Relaxed structures from a DFT study of these cases:
- Ag in place of one Al atom in the top plane of the Al/Co-terminated CoAl(110) surface
- Ag in place of one Al atom 2.1 Å below the Al/Co-terminated CoAl(110) surface
- Ag in place of one Al atom 4.1 Å below the Al/Co-terminated CoAl(110) surface

They can include metastable forms, forms that only their symmetry keeps from distorting, and reference structures, such as a clean host or a free molecule. Many lattices were held, and may come from another functional. Learned potentials proposed many of the starting structures, and made any amorphous part.

A slab (36 Al and 36 Co atoms), relaxed in rev-vdW-DF2 with the first 24 atoms held:
72
Lattice="8.509 0 0 -2.8363 8.0223 0 0 0 23.5" pbc="T T F"
Al 0 0 5.5
Co 6.145 0.669 5.5
Al 3.782 1.337 5.5
Co 1.418 2.006 5.5
Al -0.945 2.674 5.5
Co 5.2 3.343 5.5
Al 2.836 4.011 5.5
Co 0.473 4.68 5.5
Al -1.891 5.348 5.5
Co 4.255 6.017 5.5
Al 1.891 6.685 5.5
Co -0.473 7.354 5.5
Co 4.255 0 7.506
Al 1.891 0.669 7.506
Co -0.473 1.337 7.506
Al 5.673 2.006 7.506
Co 3.309 2.674 7.506
Al 0.945 3.343 7.506
Co -1.418 4.011 7.506
Al 4.727 4.68 7.506
Co 2.364 5.348 7.506
Al 0 6.017 7.506
Co -2.364 6.685 7.506
Al 3.782 7.354 7.506
Al 0 0 9.506
Co 6.145 0.668 9.511
Al 3.782 1.337 9.506
Co 1.418 2.005 9.511
Al -0.946 2.674 9.506
Co 5.2 3.343 9.511
Al 2.836 4.011 9.506
Co 0.473 4.68 9.511
Al -1.891 5.348 9.506
Co 4.254 6.017 9.511
Al 1.891 6.685 9.506
Co -0.473 7.354 9.511
Co 4.254 0 11.508
Al 1.89 0.668 11.524
Co -0.473 1.337 11.508
Al 5.672 2.005 11.524
Co 3.309 2.674 11.508
Al 0.945 3.342 11.524
Co -1.418 4.011 11.508
Al 4.727 4.679 11.524
Co 2.363 5.348 11.508
Al 0 6.016 11.524
Co -2.364 6.685 11.508
Al 3.781 7.353 11.525
Al 0 0 13.528
Co 6.145 0.668 13.507
Al 3.781 1.337 13.528
Co 1.418 2.005 13.507
Al -0.946 2.674 13.528
Co 5.2 3.342 13.507
Al 2.836 4.011 13.528
Co 0.472 4.679 13.507
Al -1.891 5.348 13.528
Co 4.254 6.016 13.507
Al 1.891 6.685 13.528
Co -0.473 7.354 13.507
Co 4.254 0 15.444
Co 8.035 1.337 15.445
Co 3.308 2.674 15.444
Co 7.09 4.011 15.444
Co 2.363 5.348 15.444
Co 6.145 6.685 15.444
Al 1.89 0.668 15.649
Al 5.672 2.005 15.649
Al 0.945 3.342 15.649
Al 4.726 4.679 15.649
Al -0.001 6.016 15.649
Al 3.781 7.353 15.649

A slab (1 Ag, 35 Al and 36 Co atoms), relaxed in rev-vdW-DF2 with the first 24 atoms held:
72
Lattice="8.509 0 0 -2.8363 8.0223 0 0 0 23.5" pbc="T T F"
Al 0 0 5.5
Co 6.145 0.669 5.5
Al 3.782 1.337 5.5
Co 1.418 2.006 5.5
Al -0.945 2.674 5.5
Co 5.2 3.343 5.5
Al 2.836 4.011 5.5
Co 0.473 4.68 5.5
Al -1.891 5.348 5.5
Co 4.255 6.017 5.5
Al 1.891 6.685 5.5
Co -0.473 7.354 5.5
Co 4.255 0 7.506
Al 1.891 0.669 7.506
Co -0.473 1.337 7.506
Al 5.673 2.006 7.506
Co 3.309 2.674 7.506
Al 0.945 3.343 7.506
Co -1.418 4.011 7.506
Al 4.727 4.68 7.506
Co 2.364 5.348 7.506
Al 0 6.017 7.506
Co -2.364 6.685 7.506
Al 3.782 7.354 7.506
Al 8.507 0 9.505
Co 6.146 0.669 9.514
Al 3.783 1.338 9.505
Co 1.418 2.006 9.508
Al 7.563 2.674 9.505
Co 5.2 3.342 9.514
Al 2.838 4.011 9.505
Co 0.473 4.679 9.508
Al 6.617 5.347 9.505
Co 4.255 6.017 9.517
Al 1.892 6.687 9.505
Co -0.473 7.354 9.508
Co 4.252 0.002 11.503
Al 1.891 0.668 11.522
Co -0.471 1.341 11.505
Al 5.673 2.006 11.538
Co 3.308 2.671 11.504
Al 0.947 3.343 11.522
Co -1.415 4.01 11.503
Al 4.73 4.672 11.539
Co 2.366 5.349 11.501
Al 0 6.017 11.517
Co 6.144 6.684 11.501
Al 3.78 7.362 11.539
Co 6.145 0.674 13.534
Al 3.782 1.336 13.53
Co 1.419 2.006 13.499
Al -0.944 2.675 13.531
Co 5.202 3.338 13.534
Al 2.834 4.017 13.512
Co 0.474 4.687 13.497
Al -1.893 5.354 13.511
Co 4.255 6.017 13.522
Al 1.894 6.68 13.511
Co -0.472 7.347 13.497
Al -2.832 8.017 13.513
Co -0.397 1.321 15.424
Co 3.236 2.69 15.423
Co -1.374 4.072 15.421
Co 2.375 5.355 15.443
Co 6.137 6.679 15.444
Co 1.378 7.963 15.421
Al 1.898 0.651 15.626
Al 0.942 3.361 15.627
Al 0.002 6.018 15.643
Al 4.734 4.658 15.655
Al 3.778 7.377 15.655
Ag 5.675 2.007 15.915

A slab (1 Ag, 35 Al and 36 Co atoms), relaxed in rev-vdW-DF2 with the first 24 atoms held:
72
Lattice="8.509 0 0 -2.8363 8.0223 0 0 0 23.5" pbc="T T F"
Al 0 0 5.5
Co 6.145 0.669 5.5
Al 3.782 1.337 5.5
Co 1.418 2.006 5.5
Al -0.945 2.674 5.5
Co 5.2 3.343 5.5
Al 2.836 4.011 5.5
Co 0.473 4.68 5.5
Al -1.891 5.348 5.5
Co 4.255 6.017 5.5
Al 1.891 6.685 5.5
Co -0.473 7.354 5.5
Co 4.255 0 7.506
Al 1.891 0.669 7.506
Co -0.473 1.337 7.506
Al 5.673 2.006 7.506
Co 3.309 2.674 7.506
Al 0.945 3.343 7.506
Co -1.418 4.011 7.506
Al 4.727 4.68 7.506
Co 2.364 5.348 7.506
Al 0 6.017 7.506
Co -2.364 6.685 7.506
Al 3.782 7.354 7.506
Al 0 0 9.507
Co 6.149 0.671 9.508
Al 3.783 1.333 9.499
Co 1.415 2.005 9.511
Al -0.943 2.677 9.511
Co 5.203 3.344 9.511
Al 2.836 4.011 9.508
Co 0.47 4.679 9.511
Al 6.616 5.346 9.511
Co 4.258 6.017 9.511
Al 1.889 6.69 9.499
Co -0.477 7.351 9.508
Co 4.255 0 11.505
Al 1.89 0.658 11.527
Co -0.468 1.339 11.509
Al 5.682 2.001 11.527
Co 3.324 2.634 11.468
Co -1.418 4.011 11.514
Co 2.349 5.389 11.468
Al -0.009 6.022 11.527
Co 6.141 6.684 11.509
Al 3.783 7.365 11.527
Al 0.96 3.349 11.551
Al 4.713 4.673 11.551
Al 0 0 13.54
Co 6.152 0.672 13.524
Al 3.785 1.331 13.534
Co 1.399 1.941 13.531
Al -0.931 2.671 13.539
Co 5.26 3.305 13.533
Co 0.413 4.718 13.533
Al 6.604 5.352 13.539
Co 4.274 6.082 13.531
Al 1.888 6.691 13.533
Co -0.479 7.35 13.524
Ag 2.836 4.011 13.556
Co 4.255 0 15.479
Co -0.462 1.343 15.47
Co 3.346 2.57 15.529
Co -1.418 4.011 15.47
Co 2.328 5.452 15.529
Co 6.135 6.679 15.47
Al 0.966 3.353 15.644
Al 4.707 4.67 15.644
Al 1.879 0.64 15.687
Al 5.701 1.994 15.688
Al -0.028 6.028 15.688
Al 3.794 7.383 15.687

A slab (1 Ag, 35 Al and 36 Co atoms), relaxed in rev-vdW-DF2 with the first 24 atoms held:
72
Lattice="8.509 0 0 -2.8363 8.0223 0 0 0 23.5" pbc="T T F"
Al 0 0 5.5
Co 6.145 0.669 5.5
Al 3.782 1.337 5.5
Co 1.418 2.006 5.5
Al -0.945 2.674 5.5
Co 5.2 3.343 5.5
Al 2.836 4.011 5.5
Co 0.473 4.68 5.5
Al -1.891 5.348 5.5
Co 4.255 6.017 5.5
Al 1.891 6.685 5.5
Co -0.473 7.354 5.5
Co 4.255 0 7.506
Al 1.891 0.669 7.506
Co -0.473 1.337 7.506
Al 5.673 2.006 7.506
Co 3.309 2.674 7.506
Al 0.945 3.343 7.506
Co -1.418 4.011 7.506
Al 4.727 4.68 7.506
Co 2.364 5.348 7.506
Al 0 6.017 7.506
Co -2.364 6.685 7.506
Al 3.782 7.354 7.506
Al 8.502 0.004 9.511
Co 6.144 0.669 9.509
Al 3.782 1.345 9.511
Co 1.418 2.005 9.521
Al 7.562 2.666 9.511
Co 5.201 3.342 9.509
Al 2.842 4.007 9.511
Co 0.485 4.642 9.464
Al -1.881 5.353 9.529
Co 4.254 6.017 9.509
Al 1.88 6.681 9.529
Co -0.486 7.392 9.464
Co 4.295 0.064 11.525
Al 1.895 0.654 11.546
Co -0.471 1.338 11.526
Al 5.672 2.005 11.542
Co 3.306 2.673 11.526
Al 0.941 3.356 11.546
Co 7.05 3.947 11.525
Al 4.733 4.672 11.541
Co 2.436 5.324 11.526
Co 6.072 6.709 11.526
Al 3.775 7.361 11.541
Ag 0 6.017 11.551
Co 6.141 0.666 13.54
Co 1.417 2.005 13.54
Co 5.202 3.344 13.54
Al -1.878 5.355 13.541
Co 4.253 6.016 13.538
Al 1.875 6.678 13.541
Al 8.497 0.005 13.556
Al 3.784 1.349 13.556
Al 7.559 2.661 13.556
Al 2.846 4.006 13.556
Co 0.49 4.625 13.615
Co -0.492 7.407 13.615
Co 4.258 0.001 15.48
Co 8.029 1.334 15.483
Co 3.312 2.676 15.482
Co 7.084 4.008 15.479
Co 2.365 5.348 15.481
Co 6.14 6.684 15.481
Al 1.885 0.68 15.694
Al 5.671 2.005 15.672
Al 0.947 3.33 15.694
Al 4.727 4.682 15.666
Al -0.002 6.016 15.686
Al 3.778 7.35 15.666
